Relaxed crystal structures

LiBiPt2O4 (P4/nmm), relaxed in r2SCAN:
{"group": "P4/nmm", "origin": 2, "cell": {"a": 6.911, "c": 4.355}, "sites": [["Li", "2a", 0.75, 0.25, 0], ["Bi", "2c", 0.25, 0.25, -0.0352], ["Pt", "4e", 0, 0, 0.5], ["O", "8i", 0.25, 0.523, 0.2592]]}

BiMgO3F (Amm2), relaxed in r2SCAN:
{"group": "Amm2", "cell": {"a": 3.206, "b": 6.857, "c": 6.838}, "sites": [["Bi", "2a", 0, 0, 0], ["Mg", "2b", 0.5, 0, 0.4673], ["O", "2a", 0, 0, 0.292], ["F", "2a", 0, 0, 0.6687], ["O", "4e", 0.5, 0.1967, -0.0347]]}

BiScO4 (C2/c), relaxed in r2SCAN:
{"group": "I2/a", "cell": {"a": 5.096, "b": 10.845, "c": 5.213, "beta": 93.77}, "sites": [["Bi", "4e", 0.25, 0.1044, 0], ["Sc", "4e", 0.25, 0.6416, 0], ["O", "8f", -0.0187, 0.033, 0.2507], ["O", "8f", 0.5134, 0.2181, 0.1933]]}
